Relaxed structures from a DFT study of Pt(MeCp)Me3 adsorbed on bare bixbyite In2O3(111)

They can include metastable forms and reference structures, such as a clean host or a free molecule. Learned potentials proposed many of the starting structures, and made any amorphous part.

A slab (C9H16In48O72Pt), relaxed in r2SCAN+rVV10 with the first 40 atoms held:
146
Lattice="14.3236 0 0 -7.1618 12.4046 0 0 0 29" pbc="T T F"
O -0.072 6.263 5
O 1.769 9.211 5
O -1.705 9.331 5
O 3.417 6.011 5.369
O -3.668 6.436 5.37
O 0.243 12.359 5.369
O 10.505 0.03 5.508
O 8.788 2.981 5.468
O 1.933 3.287 5.507
O 5.347 3.3 5.468
O 7.343 6.12 5.468
O 9.039 9.083 5.508
In -0.003 8.268 5.784
In 6.966 1.944 5.857
In 9.152 5.06 5.857
In 5.36 5.396 5.857
In -1.804 5.543 5.966
In 3.259 8.071 5.965
In -1.462 11.191 5.966
In 10.611 2.016 6.104
In 3.6 2.203 6.105
In 1.517 5.307 6.093
In 7.268 8.181 6.105
In -3.327 8.433 6.094
In 1.802 11.065 6.093
In 0.326 2.225 6.333
In -5.4 11.005 6.333
In 5.066 11.575 6.333
O 1.904 0.682 6.372
O 12.775 1.308 6.37
O 6.798 10.41 6.373
O 5.116 0.781 6.595
O 11.085 4.04 6.595
O 5.277 7.579 6.595
O -0.346 4.232 6.854
O 3.665 9.989 6.854
O -3.326 10.585 6.854
O 1.596 7.308 7.069
O -1.633 7.364 7.07
O 0.03 10.133 7.069
O 7.218 2.196 7.959
O 5.45 5.049 7.957
O 8.803 5.149 7.956
O 10.516 1.815 8.235
O 3.472 2.385 8.233
O 7.488 8.201 8.234
O 1.937 4.864 8.363
O -3.91 8.297 8.365
O 1.976 11.64 8.375
O 0.308 1.984 8.465
O -5.596 11.137 8.469
O 5.281 11.676 8.469
In 2.045 0.823 8.82
In 5.35 1.29 8.753
In 12.58 1.358 8.826
In 10.529 3.992 8.759
In 5.601 7.124 8.752
In 6.852 10.215 8.833
In 0.003 4.13 8.966
In 7.158 4.133 8.971
In -3.575 10.334 8.976
In 3.576 10.334 8.977
In 1.738 6.909 9.114
In -2.048 7.446 9.129
In 0.296 10.455 9.119
In 8.717 1.143 9.194
In 3.792 4.28 9.19
In 8.974 6.973 9.184
O -0.302 6.269 9.459
O 1.866 8.997 9.49
O -1.57 9.55 9.504
O -1.931 3.396 9.575
O 5.18 9.028 9.584
O -3.253 12.381 9.574
O 6.831 0.067 9.715
O 10.84 5.876 9.722
O 3.799 6.458 9.712
O 5.511 3.113 9.989
O 8.863 3.217 9.99
O 7.09 6.064 9.984
O 1.625 0.908 10.871
O 12.717 0.956 10.878
O 7.129 10.533 10.887
O 0.345 4.029 11.085
O -3.842 10.099 11.095
O 3.491 10.68 11.1
O 9.18 7.491 11.315
O 9.04 0.691 11.355
O 3.236 4.229 11.35
O -1.906 7.565 11.479
In -0.333 6.03 11.589
O 1.54 6.958 11.586
In 2.084 9.099 11.622
O 0.347 10.254 11.635
In -1.785 9.652 11.664
In 7.05 0.088 11.842
In -1.53 2.96 11.841
In 3.705 6.254 11.84
In -3.839 12.253 11.828
In 10.72 6.109 11.868
In 5.359 9.604 11.862
In 11.055 0.195 11.984
In 1.797 2.728 11.978
In 8.633 9.477 11.982
In 8.959 2.883 12.089
In 5.166 3.211 12.089
In 7.353 6.328 12.078
In 14.317 0.003 12.157
O -1.939 4.971 12.428
O 3.812 8.238 12.449
O -1.891 11.615 12.44
O 6.976 2.154 12.486
O 8.972 4.98 12.499
O 5.529 5.293 12.485
O 3.657 1.839 12.586
O 10.898 2.256 12.59
O 6.924 8.317 12.614
O 0.061 2.01 12.946
O -5.465 11.36 12.95
O 5.387 11.462 12.953
H 0 7.36 14.016
H -4.106 10.312 14.341
C -3.633 9.34 14.427
H 8.937 7.959 14.506
C -4.312 8.098 14.501
C -2.221 9.076 14.483
H -1.444 9.83 14.505
H -0.846 5.89 14.575
C -3.321 7.054 14.603
C -2.035 7.664 14.612
H 10.811 5.995 14.722
C -0.724 6.962 14.738
H -0.28 7.111 15.725
Pt -3.239 8.451 16.537
H -4.443 10.631 17.286
H -2.673 10.831 17.422
H 9.607 6.577 17.561
C -3.515 10.167 17.622
H 8.758 8.145 17.678
H -0.902 8.462 17.67
C 9.71 7.632 17.818
H -1.681 6.868 17.9
C -1.83 7.95 17.935
H -3.575 9.964 18.689
H -4.303 7.723 18.857
H -2.115 8.238 18.946

A slab (C9H16In48O72Pt), relaxed in r2SCAN+rVV10 with the first 40 atoms held:
146
Lattice="14.3236 0 0 -7.1618 12.4046 0 0 0 29" pbc="T T F"
O -0.072 6.263 5
O 1.769 9.211 5
O -1.705 9.331 5
O 3.417 6.011 5.369
O -3.668 6.436 5.37
O 0.243 12.359 5.369
O 10.505 0.03 5.508
O 8.788 2.981 5.468
O 1.933 3.287 5.507
O 5.347 3.3 5.468
O 7.343 6.12 5.468
O 9.039 9.083 5.508
In -0.003 8.268 5.784
In 6.966 1.944 5.857
In 9.152 5.06 5.857
In 5.36 5.396 5.857
In -1.804 5.543 5.966
In 3.259 8.071 5.965
In -1.462 11.191 5.966
In 10.611 2.016 6.104
In 3.6 2.203 6.105
In 1.517 5.307 6.093
In 7.268 8.181 6.105
In -3.327 8.433 6.094
In 1.802 11.065 6.093
In 0.326 2.225 6.333
In -5.4 11.005 6.333
In 5.066 11.575 6.333
O 1.904 0.682 6.372
O 12.775 1.308 6.37
O 6.798 10.41 6.373
O 5.116 0.781 6.595
O 11.085 4.04 6.595
O 5.277 7.579 6.595
O -0.346 4.232 6.854
O 3.665 9.989 6.854
O -3.326 10.585 6.854
O 1.596 7.308 7.069
O -1.633 7.364 7.07
O 0.03 10.133 7.069
O 7.216 2.195 7.958
O 5.452 5.05 7.957
O 8.807 5.152 7.959
O 10.518 1.815 8.235
O 3.474 2.385 8.234
O 7.49 8.201 8.236
O 1.938 4.864 8.364
O -3.914 8.293 8.369
O 1.976 11.642 8.372
O 0.307 1.985 8.465
O -5.598 11.141 8.467
O 5.283 11.677 8.47
In 2.046 0.826 8.821
In 5.349 1.289 8.754
In 12.579 1.36 8.828
In 10.529 3.995 8.763
In 5.603 7.126 8.752
In 6.856 10.215 8.841
In 0.003 4.129 8.967
In 7.16 4.133 8.969
In -3.587 10.333 8.974
In 3.578 10.336 8.975
In 1.74 6.907 9.114
In -2.052 7.438 9.127
In 0.301 10.455 9.117
In 8.717 1.142 9.191
In 3.794 4.281 9.192
In 8.974 6.976 9.199
O -0.303 6.269 9.459
O 1.871 8.995 9.484
O -1.575 9.549 9.479
O -1.933 3.401 9.58
O 5.179 9.03 9.583
O -3.252 12.378 9.579
O 6.829 0.066 9.718
O 10.837 5.878 9.741
O 3.802 6.457 9.714
O 5.513 3.115 9.989
O 8.861 3.209 9.982
O 7.093 6.066 9.985
O 1.625 0.913 10.868
O 12.719 0.961 10.879
O 7.14 10.53 10.893
O 0.344 4.031 11.086
O -3.851 10.096 11.095
O 3.49 10.683 11.097
O 9.181 7.492 11.345
O 9.04 0.687 11.357
O 3.237 4.229 11.353
O -1.895 7.577 11.488
In -0.329 6.033 11.59
O 1.542 6.958 11.582
In 2.085 9.098 11.617
In -1.787 9.661 11.618
O 0.347 10.256 11.602
In 7.047 0.081 11.846
In 3.708 6.255 11.843
In -3.844 12.248 11.835
In -1.527 2.968 11.851
In 10.717 6.108 11.894
In 5.355 9.607 11.851
In 11.059 0.197 11.985
In 1.798 2.728 11.981
In 8.634 9.473 12.03
In 8.956 2.869 12.079
In 5.166 3.21 12.089
In 7.352 6.327 12.078
In 14.319 0.005 12.15
O 3.808 8.24 12.448
O 6.972 2.143 12.488
O -1.928 4.988 12.454
O 8.964 4.958 12.471
O 5.53 5.29 12.493
O -1.891 11.591 12.456
O 3.661 1.834 12.583
O 10.9 2.259 12.587
O 6.896 8.313 12.598
O 0.063 2.011 12.947
O -5.465 11.374 12.955
O 5.388 11.462 12.952
H -1.548 8.008 14.265
H -3.007 10.29 14.331
C -2.613 8.087 14.427
C -3.374 9.281 14.467
C -3.503 6.975 14.647
H -3.212 5.935 14.72
C -4.742 8.919 14.735
H 8.346 5.713 14.768
H 7.392 7.227 14.818
C 9.508 7.502 14.863
H 8.767 9.618 14.859
C 8.282 6.716 15.194
H 8.16 6.606 16.275
Pt -3.376 8.36 16.593
H -0.832 8.248 17.154
H -2.296 10.578 17.445
H -4.073 10.736 17.365
H -1.617 6.7 17.576
C -1.7 7.786 17.627
C -3.247 10.096 17.675
H 9.805 6.521 18.024
C 9.896 7.598 18.178
H 8.907 8.06 18.18
H -1.745 8.097 18.669
H -3.31 9.909 18.745
H -3.945 7.781 19.137

A slab (C9H16In48O72Pt), relaxed in r2SCAN+rVV10 with the first 40 atoms held:
146
Lattice="14.3236 0 0 -7.1618 12.4046 0 0 0 29" pbc="T T F"
O -0.072 6.263 5
O 1.769 9.211 5
O -1.705 9.331 5
O 3.417 6.011 5.369
O -3.668 6.436 5.37
O 0.243 12.359 5.369
O 10.505 0.03 5.508
O 8.788 2.981 5.468
O 1.933 3.287 5.507
O 5.347 3.3 5.468
O 7.343 6.12 5.468
O 9.039 9.083 5.508
In -0.003 8.268 5.784
In 6.966 1.944 5.857
In 9.152 5.06 5.857
In 5.36 5.396 5.857
In -1.804 5.543 5.966
In 3.259 8.071 5.965
In -1.462 11.191 5.966
In 10.611 2.016 6.104
In 3.6 2.203 6.105
In 1.517 5.307 6.093
In 7.268 8.181 6.105
In -3.327 8.433 6.094
In 1.802 11.065 6.093
In 0.326 2.225 6.333
In -5.4 11.005 6.333
In 5.066 11.575 6.333
O 1.904 0.682 6.372
O 12.775 1.308 6.37
O 6.798 10.41 6.373
O 5.116 0.781 6.595
O 11.085 4.04 6.595
O 5.277 7.579 6.595
O -0.346 4.232 6.854
O 3.665 9.989 6.854
O -3.326 10.585 6.854
O 1.596 7.308 7.069
O -1.633 7.364 7.07
O 0.03 10.133 7.069
O 7.224 2.194 7.956
O 5.458 5.048 7.956
O 8.805 5.149 7.957
O 10.52 1.815 8.234
O 3.473 2.382 8.232
O 7.487 8.201 8.235
O 1.928 4.869 8.364
O -3.916 8.297 8.372
O 1.978 11.649 8.365
O 0.311 1.991 8.47
O -5.597 11.14 8.47
O 5.283 11.68 8.467
In 2.047 0.826 8.827
In 5.351 1.286 8.752
In 12.584 1.36 8.822
In 10.527 3.986 8.752
In 5.596 7.123 8.759
In 6.85 10.215 8.828
In -0.001 4.143 8.976
In 7.161 4.13 8.972
In -3.583 10.336 8.976
In 3.578 10.339 8.971
In 1.737 6.908 9.127
In -2.052 7.441 9.119
In 0.306 10.456 9.115
In 8.718 1.143 9.191
In 3.795 4.282 9.18
In 8.967 6.976 9.189
O -0.328 6.272 9.485
O 1.878 9.006 9.467
O -1.571 9.534 9.484
O -1.934 3.399 9.577
O 5.179 9.032 9.579
O -3.252 12.377 9.584
O 6.83 0.062 9.714
O 10.839 5.88 9.709
O 3.809 6.449 9.723
O 5.526 3.101 9.983
O 8.868 3.215 9.99
O 7.102 6.067 9.985
O 1.629 0.904 10.88
O 12.722 0.96 10.875
O 7.126 10.536 10.88
O 0.335 4.044 11.108
O -3.843 10.089 11.1
O 3.493 10.685 11.093
O 3.245 4.192 11.3
O 9.042 0.689 11.353
O 9.194 7.484 11.352
O 1.547 6.964 11.492
In -0.335 6.058 11.634
O -1.923 7.582 11.575
In 2.092 9.095 11.602
In -1.766 9.663 11.619
O 0.358 10.259 11.583
In 7.052 0.08 11.842
In -1.532 2.962 11.831
In 10.707 6.061 11.835
In 3.682 6.223 11.867
In 5.347 9.597 11.855
In -3.841 12.239 11.857
In 11.059 0.193 11.982
In 1.799 2.732 11.969
In 8.617 9.478 11.984
In 8.956 2.867 12.09
In 5.16 3.197 12.079
In 7.342 6.318 12.085
In 7.157 12.396 12.148
O -1.957 4.969 12.432
O 3.805 8.231 12.442
O -1.885 11.588 12.447
O 6.971 2.139 12.488
O 8.965 4.963 12.487
O 5.529 5.272 12.473
O 3.649 1.831 12.616
O 10.902 2.251 12.591
O 6.911 8.31 12.586
O 0.062 1.999 12.947
O 5.389 11.459 12.949
O -5.466 11.343 12.955
H 2.007 5.098 13.445
H 0.716 7.162 13.96
H -0.762 6.135 14.18
H 2.998 6.318 14.328
C 2.515 5.336 14.389
H 3.27 4.574 14.602
C 0.041 6.69 14.682
H -0.22 2.752 14.913
H 2.525 2.181 14.986
H -0.416 7.479 15.285
C 0.05 3.262 15.831
H 2.16 7.783 15.808
Pt 1.071 5.348 15.869
C 2.421 2.22 16.073
H -1.744 4.482 16.346
H 2.222 1.196 16.401
H 3.373 2.532 16.502
C 1.31 3.113 16.503
C -0.745 4.158 16.599
C 2.038 7.032 16.589
H 3.023 6.749 16.963
H 1.446 7.458 17.4
C 1.286 3.935 17.662
C 0.008 4.591 17.726
H 2.089 4.036 18.377
H -0.328 5.259 18.502

A slab (C9H16In48O72Pt), relaxed in r2SCAN+rVV10 with the first 40 atoms held:
146
Lattice="14.3236 0 0 -7.1618 12.4046 0 0 0 29" pbc="T T F"
O -0.072 6.263 5
O 1.769 9.211 5
O -1.705 9.331 5
O 3.417 6.011 5.369
O -3.668 6.436 5.37
O 0.243 12.359 5.369
O 10.505 0.03 5.508
O 8.788 2.981 5.468
O 1.933 3.287 5.507
O 5.347 3.3 5.468
O 7.343 6.12 5.468
O 9.039 9.083 5.508
In -0.003 8.268 5.784
In 6.966 1.944 5.857
In 9.152 5.06 5.857
In 5.36 5.396 5.857
In -1.804 5.543 5.966
In 3.259 8.071 5.965
In -1.462 11.191 5.966
In 10.611 2.016 6.104
In 3.6 2.203 6.105
In 1.517 5.307 6.093
In 7.268 8.181 6.105
In -3.327 8.433 6.094
In 1.802 11.065 6.093
In 0.326 2.225 6.333
In -5.4 11.005 6.333
In 5.066 11.575 6.333
O 1.904 0.682 6.372
O 12.775 1.308 6.37
O 6.798 10.41 6.373
O 5.116 0.781 6.595
O 11.085 4.04 6.595
O 5.277 7.579 6.595
O -0.346 4.232 6.854
O 3.665 9.989 6.854
O -3.326 10.585 6.854
O 1.596 7.308 7.069
O -1.633 7.364 7.07
O 0.03 10.133 7.069
O 7.215 2.204 7.962
O 5.448 5.045 7.964
O 8.807 5.158 7.966
O 10.521 1.815 8.243
O 3.477 2.389 8.237
O 7.484 8.202 8.243
O 1.93 4.87 8.382
O -3.913 8.295 8.382
O 1.977 11.642 8.386
O 0.304 1.984 8.478
O -5.597 11.139 8.482
O 5.276 11.673 8.478
In 5.599 7.105 8.74
In 2.061 0.829 8.793
In 5.348 1.29 8.751
In 12.581 1.354 8.813
In 10.532 3.992 8.753
In 6.852 10.216 8.796
In -0.001 4.137 8.975
In 7.158 4.138 8.976
In -3.574 10.334 8.975
In 3.568 10.338 8.967
In 1.74 6.914 9.117
In -2.048 7.435 9.115
In 0.297 10.456 9.116
In 8.7 1.153 9.172
In 3.792 4.281 9.198
In 8.971 6.976 9.197
O -0.309 6.283 9.507
O 1.883 9.005 9.517
O -1.566 9.521 9.51
O -1.934 3.376 9.61
O 5.173 9.017 9.565
O -3.25 12.374 9.587
O 6.819 0.061 9.718
O 10.856 5.878 9.733
O 3.8 6.463 9.735
O 5.518 3.112 10.003
O 8.867 3.227 9.994
O 7.094 6.072 10.002
O 1.66 0.939 10.852
O 12.713 0.903 10.898
O 7.072 10.55 10.889
O 0.337 4.034 11.108
O -3.848 10.098 11.106
O 3.565 10.682 11.138
O 9.013 0.704 11.327
O 3.241 4.222 11.358
O 9.185 7.488 11.364
In -0.333 6.045 11.643
O 1.546 6.96 11.628
O -1.916 7.576 11.629
In 2.073 9.097 11.649
In -1.768 9.657 11.642
O 0.362 10.279 11.621
In 5.355 9.482 11.736
In 7.029 0.088 11.847
In -1.524 2.969 11.835
In -3.818 12.25 11.847
In 10.988 0.227 11.913
In 10.724 6.073 11.861
In 3.691 6.245 11.863
In 0.07 0.038 12.024
In 1.81 2.748 11.992
In 8.621 9.485 11.976
In 8.937 2.89 12.085
In 5.168 3.21 12.102
In 7.353 6.316 12.101
O 6.974 2.142 12.518
O -1.94 4.963 12.482
O 8.979 4.972 12.52
O 5.525 5.295 12.512
O 3.807 8.244 12.487
O -1.894 11.582 12.473
O 3.655 1.835 12.611
O 10.896 2.243 12.593
O 6.913 8.327 12.613
O 0.057 1.983 12.943
O -5.492 11.364 12.937
O 5.407 11.449 13.039
C 5.322 11.362 14.492
H 11.802 3.074 14.772
H 5.851 10.448 14.78
H 3.181 10.592 14.795
C 3.88 11.405 14.938
C 13.012 0.207 15.147
H -0.272 0.503 15.112
C 10.721 0.312 15.336
C 11.953 1.086 15.438
H 9.728 0.707 15.506
C 12.042 2.543 15.703
H -1.275 2.826 16.005
H 11.328 2.865 16.463
H 5.292 9.392 17.008
H 6.808 10.35 17.121
Pt 4.729 11.95 17.087
C 5.806 10.205 17.519
H 2.914 10.259 18
H 14.092 0.359 18.28
C 3.372 11.159 18.414
C 13.043 0.34 18.579
H 5.839 10.021 18.59
H 2.601 11.921 18.557
H 12.683 1.364 18.71
H 3.83 10.92 19.374
H 5.776 12.193 19.513
